Relaxed structures from a DFT study of Sb substituting for Si at the coincidence interface of B20 CoSi(001) with Ta-terminated WC-type TaN(0001)

They can include metastable forms and reference structures, such as a clean host or a free molecule. Learned potentials proposed many of the starting structures, and made any amorphous part.

A slab (Co80N63SbSi79Ta84, net moment 0.8 μB), relaxed in r2SCAN with the first 74 atoms held:
307
Lattice="8.7644 0 0 -4.3822 17.5288 0 0 0 33.45" pbc="T T F"
N 7.292 2.448 13.733
N 1.429 2.474 13.706
N 4.379 2.505 13.719
N -0.018 4.941 13.67
N 2.913 4.954 13.697
N 5.825 4.983 13.695
N -1.473 7.415 13.727
N 1.437 7.44 13.696
N 0.001 9.927 13.716
N 5.828 0.007 13.765
N 4.38 7.473 13.751
N 2.921 9.933 13.775
N 5.842 9.959 13.778
N -1.463 12.439 13.833
N 1.44 12.474 13.785
N 0.008 15.025 13.794
N -1.473 17.503 13.765
N 4.363 17.49 13.776
N 4.381 12.469 13.867
N -2.93 14.991 13.857
N 2.909 14.967 13.851
Ta 2.89 1.722 15.095
Ta 7.297 4.138 15.067
Ta 2.886 6.648 15.109
Ta -1.422 9.074 15.103
Ta 0.023 1.628 15.238
Ta 1.437 4.118 15.25
Ta 4.364 4.226 15.189
Ta 0.008 6.552 15.202
Ta 2.894 11.606 15.223
Ta -1.439 14.159 15.224
Ta -0.01 16.723 15.237
Ta 2.881 16.682 15.194
Ta 5.803 1.726 15.277
Ta 5.821 6.644 15.283
Ta 1.441 9.048 15.258
Ta 4.381 9.159 15.267
Ta 0.008 11.543 15.253
Ta 1.414 14.095 15.29
Ta 5.857 11.592 15.386
Ta 4.412 14.145 15.418
Ta -2.922 16.674 15.365
Co 3.571 2.941 17.19
Co 7.95 3.071 17.195
Co 3.635 7.631 17.232
Co -0.873 7.708 17.216
Si 7.155 0.812 17.318
Si 2.756 5.24 17.264
Si 7.116 5.425 17.272
Si 2.671 0.666 17.35
Si 2.774 9.882 17.358
Si -1.777 9.964 17.398
Co 3.743 12.031 17.443
Co -0.918 12.128 17.419
Co -0.904 16.055 17.429
Co 3.705 16.214 17.409
Si 2.769 14.113 17.507
Si 1.381 12.011 17.594
Si -1.949 14.087 17.613
Si 1.373 16.198 17.593
Si 1.377 7.549 17.685
Si 1.378 2.992 17.815
Si 5.741 3.105 17.772
Co 0.522 5.383 17.993
Co 4.878 5.384 18.036
Si 5.742 7.591 17.963
Co 0.504 9.844 18.002
Co 4.888 0.867 18.053
Co 0.491 0.895 18.177
Co 0.541 14.1 18.211
Si -3.023 16.18 18.212
Co 4.858 9.792 18.264
Si 5.747 11.91 18.281
Co 4.791 14.097 18.467
Ta -0.011 1.605 6.521
Ta 2.911 1.606 6.519
Ta 5.832 1.606 6.52
Ta 1.45 4.12 6.5
Ta 4.372 4.121 6.501
Ta 7.293 4.12 6.5
Ta -0.01 6.638 6.503
Ta 2.912 6.638 6.505
Ta 5.832 6.638 6.506
Ta -1.471 9.15 6.527
Ta 1.452 9.15 6.526
Ta 4.373 9.15 6.531
Ta -0.01 16.633 6.548
Ta -0.009 11.65 6.553
Ta 2.914 11.65 6.557
Ta 5.833 11.65 6.559
Ta -1.471 14.141 6.567
Ta 1.452 14.142 6.565
Ta 4.373 14.141 6.571
Ta -2.932 16.632 6.553
Ta 2.912 16.632 6.551
N 1.449 2.449 7.982
N 4.371 2.449 7.982
N 7.293 2.448 7.982
N -0.011 4.961 7.968
N 2.911 4.962 7.969
N 5.832 4.962 7.97
N -1.471 7.473 7.981
N 1.451 7.473 7.981
N 4.373 7.474 7.984
N -0.009 9.979 8.008
N 2.914 9.98 8.012
N 5.833 9.98 8.014
N -1.471 12.477 8.037
N 1.453 12.477 8.035
N 4.374 12.478 8.041
N -2.932 14.971 8.042
N -0.01 14.971 8.037
N 2.914 14.971 8.04
N -1.472 17.47 8.013
N 1.451 17.47 8.013
N 4.372 17.469 8.015
Ta -0.011 1.618 9.41
Ta 2.91 1.619 9.406
Ta 5.832 1.619 9.409
Ta 1.45 4.126 9.386
Ta 4.371 4.127 9.386
Ta 7.293 4.126 9.384
Ta -0.01 6.635 9.389
Ta 2.912 6.636 9.391
Ta 5.832 6.636 9.394
Ta -1.47 9.142 9.415
Ta 1.452 9.142 9.415
Ta 4.373 9.143 9.423
Ta -0.009 11.644 9.446
Ta -2.932 16.642 9.449
Ta -0.01 16.644 9.441
Ta 2.912 16.643 9.445
Ta 2.914 11.645 9.453
Ta 5.834 11.645 9.458
Ta -1.471 14.144 9.465
Ta 1.452 14.144 9.461
Ta 4.374 14.143 9.473
N 7.291 2.449 10.849
N 1.445 2.458 10.848
N 4.374 2.459 10.848
N -0.008 4.959 10.83
N 2.909 4.96 10.833
N 5.829 4.967 10.833
N -1.474 7.462 10.847
N 1.449 7.468 10.844
N 4.375 7.471 10.854
N -0.005 9.97 10.873
N 2.915 9.971 10.885
N 5.831 9.977 10.888
N -1.473 12.474 10.918
N 1.453 12.477 10.909
N 4.378 12.478 10.93
N -2.933 14.976 10.931
N -0.009 14.978 10.913
N 2.916 14.972 10.923
N -1.475 17.475 10.885
N 1.45 17.483 10.885
N 4.374 17.475 10.892
Ta -0.015 1.62 12.309
Ta 2.909 1.627 12.287
Ta 5.83 1.631 12.315
Ta 1.448 4.129 12.283
Ta 4.371 4.137 12.278
Ta 7.288 4.126 12.259
Ta -0.012 6.624 12.279
Ta 2.912 6.63 12.274
Ta 5.829 6.634 12.3
Ta -1.472 9.128 12.297
Ta 1.456 9.131 12.315
Ta 4.377 9.137 12.333
Ta -0.007 11.636 12.345
Ta 2.91 16.648 12.345
Ta -0.01 16.66 12.341
Ta 2.917 11.637 12.357
Ta 5.835 11.64 12.387
Ta -1.467 14.144 12.375
Ta 1.453 14.145 12.37
Ta 4.375 14.142 12.411
Ta -2.934 16.648 12.371
Co 2.655 4.359 19.349
Co 7.027 4.383 19.323
Si 3.552 2.2 19.436
Si 7.913 2.229 19.431
Si 3.535 6.642 19.42
Si -0.825 6.658 19.405
Co -1.705 8.823 19.437
Co 2.611 8.778 19.387
Co 2.62 17.489 19.426
Si -0.802 11.046 19.54
Co -1.683 17.504 19.514
Si 3.516 11.025 19.58
Co 2.608 13.113 19.558
Si -0.813 15.351 19.621
Si 3.488 15.407 19.64
Co -1.707 13.164 19.658
Si 0.517 4.423 20.177
Si 4.901 4.432 20.194
Si 0.509 8.822 20.226
Si 0.513 0.046 20.332
Si 4.908 0.025 20.285
Co 1.411 2.179 20.321
Co 5.784 2.168 20.291
Co 1.4 6.558 20.298
Co 5.792 6.572 20.292
Si 4.908 8.812 20.316
Co 1.399 10.924 20.433
Si 0.52 13.175 20.37
Co 5.797 10.945 20.459
Si 4.899 13.181 20.491
Co -2.976 15.337 20.502
Co 1.39 15.302 20.476
Co 3.606 3.121 21.576
Co 7.961 3.123 21.558
Si 2.715 5.248 21.624
Si 7.095 5.252 21.619
Co -0.785 7.481 21.587
Co 3.591 7.479 21.601
Si 2.715 0.883 21.695
Si 7.081 0.882 21.682
Si -1.653 9.615 21.719
Si 2.71 9.597 21.716
Co -0.772 11.867 21.735
Co 3.559 11.85 21.725
Co -0.772 16.271 21.724
Co 3.569 16.283 21.713
Si -1.662 14.023 21.814
Si 2.705 14.009 21.793
Si 1.337 3.069 22.443
Si 5.729 3.065 22.446
Co 0.465 5.301 22.5
Co 4.85 5.3 22.515
Si 1.348 7.429 22.469
Si 5.732 7.42 22.491
Co 0.464 0.926 22.556
Co 4.857 0.926 22.556
Co 0.469 9.655 22.582
Co 4.848 9.657 22.599
Si 1.344 11.796 22.581
Si 5.727 11.803 22.587
Si -3.056 16.22 22.573
Si 1.34 16.217 22.568
Co 0.473 14.054 22.668
Co 4.843 14.056 22.656
Co 2.657 4.367 23.778
Co 7.042 4.372 23.783
Co -1.732 8.723 23.847
Co 2.654 0.002 23.853
Co 7.035 0.004 23.862
Si 3.543 2.242 23.87
Si 7.924 2.244 23.867
Si -0.838 6.603 23.894
Si 3.561 6.606 23.902
Co 2.656 8.726 23.851
Co -1.727 13.126 23.916
Co 2.637 13.13 23.914
Si -0.829 10.976 23.956
Si 3.541 10.967 23.968
Si -0.846 15.386 23.969
Si 3.54 15.389 23.968
Si 0.519 0.069 24.736
Si 4.904 0.065 24.733
Co 1.413 2.209 24.698
Co 5.795 2.202 24.697
Si 0.533 4.425 24.67
Si 4.916 4.417 24.666
Co 1.415 6.573 24.706
Si 0.538 8.794 24.731
Co 5.793 6.574 24.772
Si 4.926 8.797 24.768
Co 1.407 10.956 24.788
Co 5.797 10.962 24.777
Si 0.528 13.191 24.801
Si 4.903 13.202 24.784
Co 1.413 15.345 24.78
Co -2.976 15.364 24.784
Co 3.55 3.13 25.967
Co 7.94 3.123 25.969
Co -0.801 7.505 26.02
Co 3.556 7.496 26.02
Co -0.832 16.301 26.044
Co 3.543 16.302 26.049
Co -0.828 11.892 26.062
Co 3.549 11.902 26.053
Si 7.082 5.232 26.169
Si 2.673 5.263 26.231
Si -1.673 9.658 26.228
Si 2.67 0.919 26.28
Si 7.051 0.913 26.283
Si 2.691 9.646 26.29
Si -1.698 14.064 26.326
Si 2.674 14.055 26.337
Co 4.864 0.959 26.849
Co 4.857 5.214 26.823
Co 0.492 5.321 26.811
Co 0.485 0.978 26.851
Si 1.315 3.133 26.862
Si 5.704 3.086 26.864
Si 1.334 7.489 26.897
Co 0.504 9.709 26.872
Co 4.877 9.808 26.893
Si 1.325 11.898 26.944
Si 5.702 11.944 26.932
Co 0.488 14.113 26.914
Co 4.871 14.135 26.899
Si -3.07 16.31 26.923
Si 1.308 16.293 26.932
Sb 5.696 7.489 27.517

A slab (Co80N63SbSi79Ta84, net moment 3.1 μB), relaxed in r2SCAN with the first 74 atoms held:
307
Lattice="8.7644 0 0 -4.3822 17.5288 0 0 0 33.45" pbc="T T F"
N 7.292 2.448 13.733
N 1.429 2.474 13.706
N 4.379 2.505 13.719
N -0.018 4.941 13.67
N 2.913 4.954 13.697
N 5.825 4.983 13.695
N -1.473 7.415 13.727
N 1.437 7.44 13.696
N 0.001 9.927 13.716
N 5.828 0.007 13.765
N 4.38 7.473 13.751
N 2.921 9.933 13.775
N 5.842 9.959 13.778
N -1.463 12.439 13.833
N 1.44 12.474 13.785
N 0.008 15.025 13.794
N -1.473 17.503 13.765
N 4.363 17.49 13.776
N 4.381 12.469 13.867
N -2.93 14.991 13.857
N 2.909 14.967 13.851
Ta 2.89 1.722 15.095
Ta 7.297 4.138 15.067
Ta 2.886 6.648 15.109
Ta -1.422 9.074 15.103
Ta 0.023 1.628 15.238
Ta 1.437 4.118 15.25
Ta 4.364 4.226 15.189
Ta 0.008 6.552 15.202
Ta 2.894 11.606 15.223
Ta -1.439 14.159 15.224
Ta -0.01 16.723 15.237
Ta 2.881 16.682 15.194
Ta 5.803 1.726 15.277
Ta 5.821 6.644 15.283
Ta 1.441 9.048 15.258
Ta 4.381 9.159 15.267
Ta 0.008 11.543 15.253
Ta 1.414 14.095 15.29
Ta 5.857 11.592 15.386
Ta 4.412 14.145 15.418
Ta -2.922 16.674 15.365
Co 3.571 2.941 17.19
Co 7.95 3.071 17.195
Co 3.635 7.631 17.232
Co -0.873 7.708 17.216
Si 7.155 0.812 17.318
Si 2.756 5.24 17.264
Si 7.116 5.425 17.272
Si 2.671 0.666 17.35
Si 2.774 9.882 17.358
Si -1.777 9.964 17.398
Co 3.743 12.031 17.443
Co -0.918 12.128 17.419
Co -0.904 16.055 17.429
Co 3.705 16.214 17.409
Si 2.769 14.113 17.507
Si 1.381 12.011 17.594
Si -1.949 14.087 17.613
Si 1.373 16.198 17.593
Si 1.377 7.549 17.685
Si 1.378 2.992 17.815
Si 5.741 3.105 17.772
Co 0.522 5.383 17.993
Co 4.878 5.384 18.036
Si 5.742 7.591 17.963
Co 0.504 9.844 18.002
Co 4.888 0.867 18.053
Co 0.491 0.895 18.177
Co 0.541 14.1 18.211
Si -3.023 16.18 18.212
Co 4.858 9.792 18.264
Si 5.747 11.91 18.281
Co 4.791 14.097 18.467
Ta -0.011 1.605 6.521
Ta 2.911 1.606 6.519
Ta 5.832 1.606 6.52
Ta 1.45 4.12 6.5
Ta 4.372 4.12 6.501
Ta 7.293 4.12 6.5
Ta -0.01 6.638 6.503
Ta 2.912 6.638 6.505
Ta 5.832 6.639 6.506
Ta 1.452 9.15 6.526
Ta -1.471 9.15 6.527
Ta 4.373 9.15 6.531
Ta -0.01 16.633 6.549
Ta 5.833 11.65 6.559
Ta -0.009 11.65 6.553
Ta 2.914 11.65 6.557
Ta -1.471 14.141 6.567
Ta 1.452 14.141 6.565
Ta 4.373 14.141 6.571
Ta -2.932 16.632 6.553
Ta 2.912 16.632 6.551
N 1.449 2.449 7.983
N 4.372 2.449 7.983
N 7.293 2.448 7.983
N -0.011 4.961 7.968
N 2.911 4.962 7.969
N 5.832 4.962 7.97
N -1.471 7.473 7.981
N 1.451 7.473 7.98
N 4.373 7.474 7.984
N -0.009 9.979 8.008
N 2.914 9.98 8.012
N 5.833 9.98 8.014
N -1.471 12.477 8.037
N 1.453 12.477 8.035
N 4.374 12.478 8.041
N -2.932 14.971 8.042
N -0.01 14.971 8.037
N 2.914 14.971 8.04
N -1.472 17.47 8.013
N 1.451 17.47 8.013
N 4.372 17.469 8.015
Ta -0.011 1.618 9.41
Ta 2.91 1.619 9.406
Ta 5.832 1.619 9.409
Ta 1.45 4.126 9.386
Ta 4.371 4.127 9.386
Ta 7.293 4.126 9.384
Ta -0.01 6.635 9.389
Ta 2.912 6.636 9.391
Ta 5.832 6.636 9.394
Ta -1.47 9.142 9.415
Ta 1.452 9.142 9.416
Ta 4.373 9.143 9.423
Ta -0.009 11.644 9.446
Ta -2.932 16.642 9.449
Ta -0.01 16.644 9.441
Ta 2.912 16.643 9.445
Ta 2.914 11.645 9.453
Ta 5.834 11.645 9.458
Ta -1.471 14.144 9.464
Ta 1.452 14.144 9.46
Ta 4.374 14.143 9.473
N 7.291 2.449 10.849
N 1.445 2.458 10.848
N 4.374 2.459 10.848
N -0.008 4.959 10.83
N 2.909 4.96 10.833
N 5.829 4.967 10.833
N -1.474 7.462 10.847
N 1.449 7.468 10.844
N 4.375 7.471 10.854
N -0.005 9.97 10.874
N 2.915 9.971 10.885
N 5.831 9.977 10.888
N -1.473 12.474 10.918
N 1.453 12.477 10.909
N 4.378 12.478 10.93
N -2.933 14.976 10.931
N -0.009 14.978 10.913
N 2.916 14.972 10.923
N -1.475 17.475 10.885
N 1.45 17.483 10.885
N 4.374 17.475 10.892
Ta -0.015 1.62 12.309
Ta 2.909 1.627 12.287
Ta 5.83 1.63 12.315
Ta 1.448 4.129 12.283
Ta 4.371 4.137 12.278
Ta 7.288 4.126 12.259
Ta -0.012 6.624 12.279
Ta 2.912 6.63 12.274
Ta 5.829 6.634 12.3
Ta -1.472 9.128 12.297
Ta 1.456 9.131 12.315
Ta 4.377 9.137 12.333
Ta -0.007 11.636 12.345
Ta 2.91 16.648 12.345
Ta -0.01 16.66 12.341
Ta 2.917 11.637 12.357
Ta 5.835 11.64 12.387
Ta -1.467 14.144 12.375
Ta 1.453 14.145 12.37
Ta 4.375 14.142 12.411
Ta -2.934 16.648 12.371
Co 2.655 4.356 19.348
Co 7.028 4.379 19.321
Si 3.553 2.196 19.437
Si 7.911 2.225 19.433
Si 3.534 6.64 19.414
Si -0.825 6.658 19.398
Co -1.704 8.831 19.436
Co 2.614 8.778 19.387
Co 2.622 17.489 19.428
Si -0.795 11.05 19.539
Co -1.687 17.5 19.517
Si 3.509 11.027 19.578
Co 2.614 13.119 19.559
Si -0.812 15.349 19.626
Si 3.487 15.406 19.643
Co -1.707 13.161 19.663
Si 0.516 4.417 20.172
Si 4.903 4.427 20.191
Si 0.513 8.828 20.215
Si 0.51 0.043 20.339
Si 4.908 0.022 20.29
Co 1.411 2.172 20.325
Co 5.784 2.162 20.297
Co 1.397 6.553 20.297
Co 5.797 6.572 20.283
Si 4.907 8.81 20.306
Co 1.398 10.925 20.439
Si 0.526 13.178 20.377
Co 5.787 10.945 20.468
Si 4.898 13.19 20.492
Co -2.975 15.334 20.517
Co 1.391 15.308 20.481
Co 3.608 3.115 21.576
Co 7.967 3.118 21.561
Si 2.719 5.24 21.616
Si 7.097 5.245 21.609
Co -0.766 7.485 21.581
Co 3.593 7.479 21.588
Si 2.714 0.877 21.703
Si 7.082 0.876 21.69
Si -1.639 9.624 21.706
Si 2.713 9.6 21.713
Co 3.597 11.846 21.735
Co -0.77 11.867 21.736
Co -0.774 16.267 21.731
Co 3.575 16.276 21.725
Si -1.658 14.018 21.829
Si 2.707 14.011 21.788
Si 1.338 3.062 22.447
Si 5.731 3.064 22.449
Co 0.472 5.3 22.487
Co 4.855 5.293 22.497
Si 1.359 7.429 22.466
Si 5.734 7.416 22.462
Co 0.46 0.924 22.568
Co 4.86 0.93 22.56
Co 0.472 9.654 22.585
Co 4.86 9.669 22.595
Si 1.342 11.79 22.582
Si 5.745 11.808 22.608
Si -3.059 16.216 22.593
Si 1.341 16.21 22.584
Co 0.479 14.044 22.675
Co 4.835 14.054 22.672
Co 2.656 4.366 23.772
Co 7.044 4.372 23.775
Co -1.726 8.719 23.812
Co 2.666 8.728 23.843
Co 2.651 0.008 23.862
Co 7.04 0.008 23.873
Si 3.546 2.248 23.878
Si 7.926 2.248 23.882
Si -0.823 6.594 23.872
Si 3.556 6.599 23.873
Co -1.722 13.123 23.942
Co 2.66 13.102 23.869
Si -0.816 10.981 23.961
Si 3.559 10.968 23.996
Si -0.839 15.383 23.974
Si 3.519 15.353 24.032
Si 0.513 0.068 24.749
Si 4.904 0.077 24.73
Co 1.413 2.218 24.706
Co 5.796 2.219 24.709
Si 0.535 4.435 24.674
Si 4.921 4.433 24.675
Co 1.422 6.569 24.695
Co 5.803 6.57 24.698
Si 0.548 8.79 24.728
Si 4.928 8.786 24.736
Co 1.429 10.946 24.793
Co 5.818 10.925 24.785
Si 0.594 13.213 24.85
Si 4.874 13.193 24.818
Co -2.97 15.361 24.797
Co 1.394 15.367 24.777
Co 3.559 3.154 25.971
Co 7.942 3.155 25.977
Co -0.821 7.494 25.981
Co 3.565 7.488 25.993
Co -0.821 16.313 26.041
Co 3.57 11.85 26.122
Co -0.813 11.87 26.065
Co 3.54 16.326 26.079
Si 2.689 0.937 26.272
Si 7.071 0.944 26.281
Si 2.682 5.28 26.254
Si 7.063 5.279 26.254
Si -1.69 9.622 26.322
Si 2.692 9.619 26.326
Si -1.661 14.044 26.301
Co 0.494 5.337 26.815
Co 4.878 5.329 26.817
Co 0.506 0.999 26.864
Co 4.881 0.988 26.859
Si 5.702 3.147 26.871
Si 1.323 3.156 26.866
Si 1.326 7.483 26.88
Si 5.707 7.474 26.889
Co 0.497 9.679 26.867
Co 4.896 9.672 26.889
Si 1.321 11.852 26.93
Si 5.719 11.865 26.947
Co 0.485 14.12 26.944
Co 4.944 14.122 26.876
Si -3.041 16.329 26.902
Si 1.327 16.307 26.877
Sb 2.776 14.007 27.969

A slab (Co80N63SbSi79Ta84, net moment 2.4 μB), relaxed in r2SCAN with the first 74 atoms held:
307
Lattice="8.7644 0 0 -4.3822 17.5288 0 0 0 33.45" pbc="T T F"
N 7.292 2.448 13.733
N 1.429 2.474 13.706
N 4.379 2.505 13.719
N -0.018 4.941 13.67
N 2.913 4.954 13.697
N 5.825 4.983 13.695
N -1.473 7.415 13.727
N 1.437 7.44 13.696
N 0.001 9.927 13.716
N 5.828 0.007 13.765
N 4.38 7.473 13.751
N 2.921 9.933 13.775
N 5.842 9.959 13.778
N -1.463 12.439 13.833
N 1.44 12.474 13.785
N 0.008 15.025 13.794
N -1.473 17.503 13.765
N 4.363 17.49 13.776
N 4.381 12.469 13.867
N -2.93 14.991 13.857
N 2.909 14.967 13.851
Ta 2.89 1.722 15.095
Ta 7.297 4.138 15.067
Ta 2.886 6.648 15.109
Ta -1.422 9.074 15.103
Ta 0.023 1.628 15.238
Ta 1.437 4.118 15.25
Ta 4.364 4.226 15.189
Ta 0.008 6.552 15.202
Ta 2.894 11.606 15.223
Ta -1.439 14.159 15.224
Ta -0.01 16.723 15.237
Ta 2.881 16.682 15.194
Ta 5.803 1.726 15.277
Ta 5.821 6.644 15.283
Ta 1.441 9.048 15.258
Ta 4.381 9.159 15.267
Ta 0.008 11.543 15.253
Ta 1.414 14.095 15.29
Ta 5.857 11.592 15.386
Ta 4.412 14.145 15.418
Ta -2.922 16.674 15.365
Co 3.571 2.941 17.19
Co 7.95 3.071 17.195
Co 3.635 7.631 17.232
Co -0.873 7.708 17.216
Si 7.155 0.812 17.318
Si 2.756 5.24 17.264
Si 7.116 5.425 17.272
Si 2.671 0.666 17.35
Si 2.774 9.882 17.358
Si -1.777 9.964 17.398
Co 3.743 12.031 17.443
Co -0.918 12.128 17.419
Co -0.904 16.055 17.429
Co 3.705 16.214 17.409
Si 2.769 14.113 17.507
Si 1.381 12.011 17.594
Si -1.949 14.087 17.613
Si 1.373 16.198 17.593
Si 1.377 7.549 17.685
Si 1.378 2.992 17.815
Si 5.741 3.105 17.772
Co 0.522 5.383 17.993
Co 4.878 5.384 18.036
Si 5.742 7.591 17.963
Co 0.504 9.844 18.002
Co 4.888 0.867 18.053
Co 0.491 0.895 18.177
Co 0.541 14.1 18.211
Si -3.023 16.18 18.212
Co 4.858 9.792 18.264
Si 5.747 11.91 18.281
Co 4.791 14.097 18.467
Ta -0.011 1.605 6.521
Ta 2.911 1.606 6.519
Ta 5.832 1.606 6.52
Ta 1.45 4.12 6.5
Ta 4.372 4.12 6.501
Ta 7.293 4.12 6.5
Ta -0.01 6.638 6.503
Ta 2.912 6.638 6.505
Ta 5.832 6.639 6.506
Ta 1.452 9.15 6.526
Ta -1.471 9.15 6.527
Ta 4.373 9.15 6.531
Ta -0.01 16.633 6.549
Ta -0.009 11.65 6.553
Ta 2.914 11.65 6.557
Ta 5.833 11.65 6.559
Ta -1.471 14.141 6.567
Ta 1.452 14.141 6.565
Ta 4.373 14.141 6.571
Ta -2.932 16.632 6.553
Ta 2.912 16.632 6.551
N 1.449 2.449 7.983
N 4.372 2.449 7.983
N 7.293 2.448 7.983
N -0.011 4.961 7.968
N 2.911 4.962 7.969
N 5.832 4.963 7.97
N -1.471 7.473 7.981
N 1.451 7.473 7.98
N 4.373 7.474 7.984
N -0.009 9.979 8.008
N 2.914 9.98 8.012
N 5.833 9.98 8.014
N -1.471 12.477 8.037
N 1.453 12.477 8.035
N 4.374 12.478 8.041
N -2.932 14.971 8.042
N -0.01 14.971 8.037
N 2.914 14.971 8.04
N -1.472 17.47 8.013
N 1.451 17.47 8.013
N 4.372 17.469 8.015
Ta -0.011 1.618 9.41
Ta 2.91 1.619 9.406
Ta 5.832 1.619 9.409
Ta 1.45 4.126 9.386
Ta 4.371 4.127 9.386
Ta 7.293 4.126 9.384
Ta -0.01 6.635 9.389
Ta 2.912 6.636 9.391
Ta 5.832 6.636 9.394
Ta -1.47 9.142 9.415
Ta 1.452 9.142 9.416
Ta 4.373 9.143 9.423
Ta -0.009 11.644 9.446
Ta -2.932 16.642 9.449
Ta -0.01 16.644 9.441
Ta 2.912 16.643 9.445
Ta 2.914 11.645 9.453
Ta 5.834 11.645 9.458
Ta -1.471 14.144 9.464
Ta 1.452 14.144 9.46
Ta 4.374 14.143 9.473
N 7.291 2.449 10.849
N 1.445 2.458 10.848
N 4.374 2.459 10.848
N -0.008 4.959 10.83
N 2.909 4.96 10.833
N 5.829 4.967 10.833
N -1.474 7.462 10.847
N 1.449 7.468 10.844
N 4.375 7.471 10.854
N -0.005 9.97 10.874
N 2.915 9.971 10.885
N 5.831 9.977 10.888
N -1.473 12.474 10.918
N 1.454 12.477 10.909
N 4.378 12.478 10.93
N -2.933 14.976 10.931
N -0.009 14.978 10.913
N 2.916 14.972 10.923
N -1.475 17.475 10.885
N 1.45 17.483 10.885
N 4.374 17.475 10.892
Ta -0.015 1.62 12.31
Ta 2.909 1.627 12.287
Ta 5.83 1.631 12.315
Ta 1.448 4.129 12.283
Ta 4.371 4.137 12.278
Ta 7.288 4.126 12.259
Ta -0.012 6.624 12.279
Ta 2.912 6.63 12.274
Ta 5.829 6.634 12.3
Ta -1.472 9.128 12.297
Ta 1.456 9.131 12.315
Ta 4.377 9.137 12.333
Ta -0.007 11.636 12.345
Ta 2.91 16.648 12.345
Ta -0.01 16.66 12.341
Ta 2.917 11.637 12.357
Ta 5.835 11.64 12.387
Ta -1.467 14.144 12.375
Ta 1.453 14.145 12.37
Ta 4.375 14.142 12.411
Ta -2.934 16.648 12.371
Co 2.655 4.358 19.348
Co 7.022 4.375 19.32
Si 3.548 2.196 19.436
Si 7.91 2.224 19.43
Si 3.536 6.64 19.419
Si -0.83 6.655 19.398
Co -1.707 8.825 19.435
Co 2.611 8.775 19.385
Co 2.622 17.492 19.43
Si -0.797 11.049 19.536
Co -1.688 17.502 19.518
Si 3.514 11.029 19.581
Co 2.608 13.116 19.56
Si -0.812 15.35 19.624
Si 3.49 15.408 19.643
Co -1.705 13.161 19.663
Si 0.515 4.415 20.164
Si 4.901 4.431 20.189
Si 0.51 8.825 20.216
Si 0.511 0.046 20.341
Si 4.907 0.02 20.288
Co 1.414 2.176 20.331
Co 5.782 2.159 20.305
Co 1.394 6.547 20.306
Co 5.79 6.574 20.288
Si 4.906 8.809 20.312
Co 1.398 10.922 20.437
Si 0.522 13.181 20.38
Co 5.798 10.947 20.452
Si 4.898 13.184 20.495
Co -2.972 15.337 20.511
Co 1.393 15.307 20.481
Co 3.616 3.123 21.583
Co 7.97 3.128 21.551
Si 2.716 5.239 21.626
Si 7.094 5.254 21.599
Co -0.766 7.48 21.578
Co 3.584 7.473 21.594
Si 2.709 0.876 21.708
Si 7.084 0.879 21.698
Si -1.645 9.619 21.706
Si 2.712 9.597 21.713
Co -0.77 11.856 21.73
Co 3.564 11.851 21.729
Co -0.771 16.271 21.73
Co 3.571 16.282 21.723
Si -1.657 14.02 21.823
Si 2.707 14.009 21.8
Si 1.331 3.06 22.462
Si 5.726 3.055 22.457
Co 0.459 5.3 22.482
Co 4.841 5.284 22.523
Si 1.346 7.431 22.476
Si 5.731 7.417 22.468
Co 0.457 0.927 22.574
Co 4.856 0.931 22.567
Co 0.467 9.661 22.581
Co 4.858 9.661 22.579
Si 1.345 11.802 22.585
Si 5.733 11.804 22.591
Si -3.054 16.219 22.586
Si 1.342 16.216 22.58
Co 0.482 14.057 22.668
Co 4.845 14.053 22.665
Co 7.049 4.366 23.708
Co 2.649 4.356 23.78
Co -1.72 8.719 23.818
Co 2.648 8.735 23.846
Co 2.659 0.001 23.865
Co 7.038 0.006 23.879
Si 3.552 2.25 23.89
Si 7.936 2.261 23.919
Si -0.849 6.557 23.924
Si 3.543 6.596 23.873
Co -1.724 13.122 23.927
Co 2.645 13.124 23.922
Si -0.83 10.97 23.966
Si 3.544 10.965 23.965
Si -0.842 15.379 23.978
Si 3.544 15.385 23.981
Co 1.409 2.217 24.716
Co 5.813 2.205 24.723
Si 0.48 4.442 24.7
Si 5.002 4.443 24.735
Co 1.417 6.566 24.7
Co 5.78 6.578 24.676
Si 0.527 8.79 24.73
Si 4.916 8.798 24.709
Si 0.525 0.065 24.751
Si 4.909 0.067 24.751
Co 5.803 10.934 24.776
Co 1.409 10.952 24.791
Si 0.53 13.188 24.805
Si 4.912 13.182 24.795
Co 1.417 15.345 24.794
Co -2.974 15.356 24.795
Co 3.57 3.145 25.97
Co -0.835 7.513 26.006
Co 3.572 7.496 25.975
Co 7.929 3.147 26.06
Co -0.825 11.877 26.071
Co 3.557 11.878 26.063
Co -0.829 16.294 26.053
Co 3.551 16.297 26.064
Si 2.71 5.274 26.241
Si 2.68 0.92 26.271
Si 7.058 0.916 26.322
Si -1.687 9.644 26.311
Si 2.696 9.63 26.29
Si -1.694 14.045 26.327
Si 2.682 14.042 26.342
Co 0.55 5.34 26.785
Si 5.723 7.484 26.813
Co 0.504 0.981 26.863
Co 4.86 0.963 26.863
Si 5.681 3.095 26.877
Si 1.342 3.152 26.863
Co 4.874 5.324 26.86
Si 1.353 7.502 26.853
Co 0.51 9.701 26.878
Co 4.886 9.683 26.881
Si 1.328 11.894 26.947
Si 5.694 11.872 26.946
Co 0.493 14.108 26.918
Co 4.88 14.106 26.912
Si -3.066 16.298 26.934
Si 1.31 16.295 26.944
Sb 7.16 5.259 27.936
